Relaxed structures from a DFT study of the fcc Rh(111) / about 10 Å of melt-quenched Ti3SiN4 / fcc Rh(111) junction

They can include metastable forms and reference structures, such as a clean host or a free molecule. Learned potentials proposed many of the starting structures, and made any amorphous part.

One of the parted halves (Rh48, net moment 0.6 μB), relaxed in r2SCAN with the first 24 atoms held:
48
Lattice="9.31 0 0 -4.655 8.0626 0 0 0 43" pbc="T T F"
Rh 2.62 0.982 33.972
Rh 7.275 0.982 33.972
Rh 0.292 2.325 33.972
Rh 4.947 2.325 33.972
Rh -2.035 3.669 33.972
Rh 2.62 3.669 33.972
Rh 0.292 5.013 33.972
Rh 4.947 5.013 33.972
Rh -2.035 6.357 33.972
Rh 2.62 6.357 33.972
Rh -4.363 7.701 33.972
Rh 0.292 7.701 33.972
Rh 1.068 0.982 36.166
Rh 5.723 0.982 36.166
Rh -1.26 2.325 36.166
Rh 3.395 2.325 36.166
Rh 1.068 3.669 36.166
Rh 5.723 3.669 36.166
Rh -1.26 5.013 36.166
Rh 3.395 5.013 36.166
Rh -3.587 6.357 36.166
Rh 1.068 6.357 36.166
Rh -1.26 7.701 36.166
Rh 3.395 7.701 36.166
Rh 1.067 0.982 29.646
Rh 5.722 0.981 29.646
Rh -1.261 2.325 29.646
Rh 3.395 2.325 29.646
Rh 1.068 3.669 29.646
Rh 5.723 3.668 29.646
Rh -1.261 5.013 29.646
Rh 3.394 5.013 29.646
Rh -3.588 6.357 29.646
Rh 1.067 6.357 29.646
Rh -1.261 7.7 29.646
Rh 3.395 7.7 29.646
Rh -0.484 0.982 31.811
Rh 4.171 0.981 31.811
Rh 1.844 2.326 31.811
Rh 6.499 2.325 31.81
Rh -0.483 3.669 31.811
Rh 4.171 3.669 31.811
Rh -2.811 5.013 31.811
Rh 1.844 5.013 31.811
Rh -0.484 6.356 31.811
Rh 4.172 6.357 31.811
Rh -2.811 7.7 31.811
Rh 1.844 7.7 31.811

One of the parted halves (N14Rh60Si4Ti11), relaxed in r2SCAN with the first 24 atoms held:
89
Lattice="9.31 0 0 -4.655 8.0626 0 0 0 43" pbc="T T F"
Rh 3.103 0 6.5
Rh 7.758 0 6.5
Rh 0.776 1.344 6.5
Rh 5.431 1.344 6.5
Rh -1.552 2.688 6.5
Rh 3.103 2.688 6.5
Rh 0.776 4.031 6.5
Rh 5.431 4.031 6.5
Rh -1.552 5.375 6.5
Rh 3.103 5.375 6.5
Rh -3.879 6.719 6.5
Rh 0.776 6.719 6.5
Rh 1.552 0 8.694
Rh 6.207 0 8.694
Rh -0.776 1.344 8.694
Rh 3.879 1.344 8.694
Rh 1.552 2.688 8.694
Rh 6.207 2.688 8.694
Rh -0.776 4.031 8.694
Rh 3.879 4.031 8.694
Rh -3.103 5.375 8.694
Rh 1.552 5.375 8.694
Rh -0.776 6.719 8.694
Rh 3.879 6.719 8.694
Rh 4.661 0.004 10.87
Rh 2.327 1.339 10.853
Rh 6.991 1.351 10.85
Rh -0.007 2.694 10.866
Rh 4.658 2.685 10.859
Rh -2.322 4.035 10.865
Rh 2.323 4.033 10.852
Rh 0.001 5.376 10.88
Rh 4.649 5.373 10.851
Rh -2.328 6.711 10.852
Rh 2.318 6.727 10.877
Rh 4.646 8.061 10.852
Rh 0.766 1.328 13.013
Rh 3.097 2.688 13.034
Rh 5.415 4.031 13.032
Rh 3.094 5.377 13.035
Rh 5.426 6.726 13.046
Rh -1.552 8.055 13.036
Rh 7.749 0.007 13.079
Rh 5.468 1.336 13.051
Rh -1.535 2.719 13.093
Rh 0.77 4.037 13.074
Rh -1.542 5.365 13.074
Rh 0.783 6.735 13.111
Rh 3.952 1.319 15.231
Rh 1.553 2.635 15.213
Rh 6.242 2.67 15.206
Rh 6.209 5.366 15.202
Rh 1.484 0.006 15.291
Rh -0.756 1.331 15.294
Rh 3.851 4.03 15.337
Rh 1.579 5.382 15.325
Rh -0.764 6.685 15.27
Rh 3.884 6.727 15.3
Rh 1.583 8.06 15.534
Rh -0.755 4.01 15.588
Si 2.881 0.387 17.043
Si 4.351 2.658 17.11
Si 3.817 5.358 17.236
Ti 1.682 3.584 17.377
Ti -2.173 5.22 17.446
Ti 0.755 6.482 17.521
N 6.711 0.173 17.612
Ti 7.29 2.063 17.586
N -0.123 4.47 17.58
Ti 4.336 7.958 17.554
N 5.726 3.313 17.947
N -1.186 7.041 17.912
N 5.259 6.141 18.028
N 3.085 1.858 18.132
N -0.001 1.767 18.385
Ti -0.378 3.541 19.291
Ti 1.632 1.516 19.383
Ti 6.74 0.114 19.562
N -1.847 4.905 19.687
N 0.879 6.592 19.724
N 3.635 7.287 19.716
N 1.549 3.505 19.795
Ti 6.008 3.648 19.786
Ti 2.598 5.202 19.85
Si 5.137 6.471 19.774
Ti -1.177 6.664 19.781
N 7.002 2.054 19.885
N -2.87 7.632 20.146
N 4.499 4.925 20.38

One of the parted halves (N18Rh60Si4Ti13), relaxed in r2SCAN with the first 24 atoms held:
95
Lattice="9.31 0 0 -4.655 8.0626 0 0 0 43" pbc="T T F"
Rh 4.199 0.391 33.878
Rh 8.854 0.391 33.878
Rh 1.871 1.734 33.878
Rh 6.526 1.734 33.878
Rh -0.456 3.078 33.878
Rh 4.199 3.078 33.878
Rh 1.871 4.422 33.878
Rh 6.526 4.422 33.878
Rh -0.456 5.766 33.878
Rh 4.199 5.766 33.878
Rh -2.784 7.11 33.878
Rh 1.871 7.11 33.878
Rh 1.095 0.391 36.072
Rh 5.75 0.391 36.072
Rh 3.423 1.734 36.072
Rh 8.078 1.734 36.072
Rh 1.095 3.078 36.072
Rh 5.75 3.078 36.072
Rh -1.232 4.422 36.072
Rh 3.423 4.422 36.072
Rh 1.095 5.766 36.072
Rh 5.75 5.766 36.072
Rh -1.232 7.11 36.072
Rh 3.423 7.11 36.072
N 3.22 2.084 21.77
N -0.694 7.144 21.76
N 0.651 1.23 21.902
N 5.494 4.034 21.919
N 6.005 1.326 22.026
Ti 1.566 2.907 22.036
Si -2.076 3.694 22.101
N 1.491 4.807 22.204
Ti 2.482 0.261 22.282
Ti 8.123 1.258 22.285
Si 4.767 2.525 22.315
Ti 1.181 7.559 22.286
Ti 4.56 5.798 22.425
N 3.191 7.333 22.412
Si -1.353 5.843 22.655
N -3.05 6.515 22.87
N -1.548 2.796 23.75
Ti 1.594 4.782 24.016
N 3.688 5.342 24.031
N 4.641 2.614 24.104
N 1.54 2.884 24.08
N 2.817 0.297 24.158
N -0.43 5.648 24.173
N 1.119 7.821 24.2
Ti 3.078 7.148 24.538
Ti 6.236 1.61 24.598
Ti 0.002 1.878 24.934
Ti -3.043 7.083 24.936
Ti 3.011 1.904 25.038
Ti -1.377 4.224 25.157
N 4.646 8.053 25.162
Ti 4.655 4.236 25.267
N 6.305 5.105 25.329
Si 0.216 6.846 25.36
N 1.776 5.98 25.711
Rh 6.569 1.748 26.865
Rh 1.911 4.453 27.067
Rh 4.217 0.351 27.155
Rh 8.907 0.352 27.183
Rh -0.418 3.056 27.183
Rh 1.873 1.74 27.252
Rh 4.196 3.018 27.346
Rh 6.508 4.435 27.326
Rh -0.481 5.75 27.412
Rh 4.22 5.763 27.432
Rh -2.746 7.102 27.385
Rh 1.918 7.134 27.381
Rh 8.081 1.731 29.431
Rh 1.11 3.104 29.44
Rh 1.09 0.397 29.507
Rh 5.747 0.418 29.457
Rh 3.409 1.706 29.538
Rh 5.772 3.056 29.491
Rh -1.236 4.399 29.546
Rh 3.41 4.407 29.5
Rh -1.212 7.116 29.548
Rh 1.102 5.758 29.551
Rh 5.745 5.767 29.568
Rh 3.413 7.136 29.551
Rh 2.642 0.394 31.719
Rh 7.295 0.401 31.692
Rh 0.317 1.736 31.695
Rh 4.972 1.742 31.715
Rh 2.65 3.081 31.704
Rh 7.302 3.069 31.706
Rh 0.326 4.411 31.705
Rh 4.97 4.413 31.714
Rh -2.013 5.765 31.72
Rh 2.645 5.765 31.722
Rh 0.324 7.116 31.716
Rh 4.968 7.116 31.726

One of the parted halves (Rh48), relaxed in r2SCAN with the first 24 atoms held:
48
Lattice="9.31 0 0 -4.655 8.0626 0 0 0 43" pbc="T T F"
Rh 3.103 0 6.5
Rh 7.758 0 6.5
Rh 0.776 1.344 6.5
Rh 5.431 1.344 6.5
Rh -1.552 2.688 6.5
Rh 3.103 2.688 6.5
Rh 0.776 4.031 6.5
Rh 5.431 4.031 6.5
Rh -1.552 5.375 6.5
Rh 3.103 5.375 6.5
Rh -3.879 6.719 6.5
Rh 0.776 6.719 6.5
Rh 1.552 0 8.694
Rh 6.207 0 8.694
Rh -0.776 1.344 8.694
Rh 3.879 1.344 8.694
Rh 1.552 2.688 8.694
Rh 6.207 2.688 8.694
Rh -0.776 4.031 8.694
Rh 3.879 4.031 8.694
Rh -3.103 5.375 8.694
Rh 1.552 5.375 8.694
Rh -0.776 6.719 8.694
Rh 3.879 6.719 8.694
Rh 0.001 0.001 10.843
Rh 4.655 -0.001 10.843
Rh 2.327 1.343 10.842
Rh 6.982 1.344 10.843
Rh 0 2.687 10.842
Rh 4.655 2.688 10.843
Rh -2.328 4.031 10.843
Rh 2.328 4.032 10.844
Rh 0 5.374 10.842
Rh 4.655 5.376 10.842
Rh -2.327 6.72 10.843
Rh 2.328 6.719 10.842
Rh 0.774 1.343 13.004
Rh 5.428 1.343 13.005
Rh 3.102 2.688 13.005
Rh 7.756 2.688 13.005
Rh 0.776 4.03 13.005
Rh 5.43 4.032 13.004
Rh -1.554 5.374 13.005
Rh 3.102 5.376 13.003
Rh -3.881 6.72 13.004
Rh 0.774 6.719 13.004
Rh -1.552 8.061 13.005
Rh 3.103 8.061 13.004

One of the parted halves (Rh48, net moment 0.6 μB), relaxed in r2SCAN with the first 24 atoms held:
48
Lattice="9.31 0 0 -4.655 8.0626 0 0 0 43" pbc="T T F"
Rh 3.103 0 6.5
Rh 7.758 0 6.5
Rh 0.776 1.344 6.5
Rh 5.431 1.344 6.5
Rh -1.552 2.688 6.5
Rh 3.103 2.688 6.5
Rh 0.776 4.031 6.5
Rh 5.431 4.031 6.5
Rh -1.552 5.375 6.5
Rh 3.103 5.375 6.5
Rh -3.879 6.719 6.5
Rh 0.776 6.719 6.5
Rh 1.552 0 8.694
Rh 6.207 0 8.694
Rh -0.776 1.344 8.694
Rh 3.879 1.344 8.694
Rh 1.552 2.688 8.694
Rh 6.207 2.688 8.694
Rh -0.776 4.031 8.694
Rh 3.879 4.031 8.694
Rh -3.103 5.375 8.694
Rh 1.552 5.375 8.694
Rh -0.776 6.719 8.694
Rh 3.879 6.719 8.694
Rh 0 0 10.857
Rh 4.655 0 10.857
Rh 2.327 1.344 10.856
Rh 6.982 1.344 10.856
Rh 0 2.687 10.856
Rh 4.655 2.688 10.856
Rh -2.328 4.031 10.857
Rh 2.327 4.031 10.857
Rh 0 5.375 10.856
Rh 4.655 5.375 10.856
Rh -2.328 6.719 10.856
Rh 2.327 6.719 10.857
Rh 3.105 -0.001 13.021
Rh 7.759 0 13.021
Rh 0.776 1.344 13.021
Rh 5.431 1.343 13.021
Rh -1.551 2.688 13.021
Rh 3.104 2.688 13.021
Rh 0.777 4.031 13.021
Rh 5.432 4.031 13.021
Rh -1.552 5.375 13.021
Rh 3.104 5.375 13.021
Rh -3.878 6.719 13.021
Rh 0.777 6.719 13.021

One of the parted halves (N32Rh72Si8Ti24), relaxed in r2SCAN with the first 24 atoms held:
136
Lattice="9.31 0 0 -4.655 8.0626 0 0 0 43" pbc="T T F"
Rh 2.804 1.153 33.757
Rh 7.459 1.153 33.757
Rh 0.477 2.497 33.757
Rh 5.132 2.497 33.757
Rh -1.85 3.84 33.757
Rh 2.804 3.84 33.757
Rh 0.477 5.184 33.757
Rh 5.132 5.184 33.757
Rh -1.85 6.528 33.757
Rh 2.804 6.528 33.757
Rh -4.178 7.872 33.757
Rh 0.477 7.872 33.757
Rh 1.253 1.153 35.952
Rh 5.908 1.153 35.952
Rh -1.075 2.497 35.952
Rh 3.58 2.497 35.952
Rh 1.253 3.84 35.952
Rh 5.908 3.84 35.952
Rh -1.075 5.184 35.952
Rh 3.58 5.184 35.952
Rh -3.402 6.528 35.952
Rh 1.253 6.528 35.952
Rh -1.075 7.872 35.952
Rh 3.58 7.872 35.952
Rh 1.262 8.028 15.119
Rh 5.857 2.707 15.235
Rh 5.947 5.507 15.166
Rh 8.229 1.411 15.342
Rh 1.368 5.399 15.272
Rh 3.512 1.38 15.418
Rh -1.171 4.078 15.376
Rh 1.272 0.059 15.48
Rh 3.55 4.039 15.456
Rh 3.655 6.76 15.468
Rh -1.062 6.729 15.586
Rh 1.203 2.72 16.065
Si 0.092 5.232 17.089
Si 9.031 0.283 17.24
N 5.735 2.603 17.203
Ti 5.7 0.516 17.272
Ti 5.718 4.61 17.252
Ti -1.51 2.676 17.517
Ti 3.689 2.72 17.491
Ti 2.766 6.113 17.465
Ti -1.936 7.736 17.562
N 0.315 3.607 17.703
N 7.474 0.136 18.164
N 4.048 0.873 18.218
N 0.804 6.329 18.259
N 4.111 4.925 18.522
N 0.893 0.112 18.559
N -2.311 4.518 18.743
Ti 0.813 2.166 18.963
N 2.644 2.769 19.175
N -1.068 2.34 19.627
N -1.722 7.255 19.743
Ti 3.641 1.188 20.049
Ti 2.801 4.421 20.013
Si 0.673 6.235 19.982
Ti 7.21 0.807 20.124
Si -1.344 3.981 20.073
Ti 5.452 4.789 20.058
Si -3.324 7.728 20.19
N 0.213 4.638 20.413
N 5.579 1.568 20.514
N 2.263 6.45 20.619
N -0.602 7.277 20.637
N 1.536 1.183 20.89
N 5.065 6.506 20.928
N 4.181 3.921 21.242
N -2.282 4.246 21.538
Si 3.529 6.861 21.74
N 8.035 0.489 21.896
Ti 5.4 2.527 22.173
Si 1.824 1.706 22.472
N 1.498 3.425 22.545
Ti -0.056 4.5 22.5
N 3.585 1.622 22.689
Ti -0.737 7.646 22.714
Ti 5.9 5.485 22.781
N -2.425 7.172 22.881
Ti 3.24 4.078 23.053
N 3.817 5.949 23.173
N 0.448 6.09 23.409
Ti 8.164 1.442 23.541
N 5.126 3.778 23.796
N 0.949 1.251 23.918
N 6.187 1.45 23.95
N -0.829 3.556 24.098
Ti 1.355 7.583 24.676
N -2.875 5.622 24.79
Ti 4.269 1.916 24.858
Ti -2.718 7.726 24.879
N -0.672 7.871 24.893
Ti 1.05 3.013 24.973
Ti 6.662 3.437 25.021
N 2.916 3.671 24.979
Ti -0.802 5.583 25.054
Ti 4.36 5.271 25.17
Si 3.781 7.942 25.531
Rh 0.392 7.891 26.905
Rh 2.82 3.831 27.042
Rh 0.487 5.172 27.031
Rh 2.752 6.525 27.042
Rh 2.8 1.157 27.124
Rh 7.45 1.233 27.13
Rh 5.177 2.518 27.087
Rh 0.458 2.474 27.172
Rh -4.074 7.851 27.234
Rh -1.812 3.874 27.271
Rh 5.211 5.169 27.324
Rh -1.846 6.535 27.297
Rh 5.898 1.129 29.31
Rh 1.245 6.538 29.317
Rh 1.262 1.156 29.4
Rh -1.079 2.483 29.425
Rh 3.589 2.512 29.364
Rh 1.262 3.835 29.357
Rh 3.565 5.183 29.365
Rh -1.07 7.883 29.404
Rh 3.567 7.865 29.389
Rh 5.922 3.82 29.46
Rh -1.042 5.19 29.45
Rh -3.407 6.528 29.478
Rh -0.3 1.148 31.589
Rh 4.355 1.152 31.568
Rh 2.031 2.499 31.585
Rh 6.679 2.482 31.599
Rh -0.292 3.837 31.597
Rh 4.347 3.836 31.59
Rh -2.619 5.181 31.619
Rh 2.026 5.185 31.555
Rh -0.294 6.538 31.594
Rh 4.342 6.528 31.595
Rh -2.628 7.879 31.612
Rh 2.017 7.871 31.574
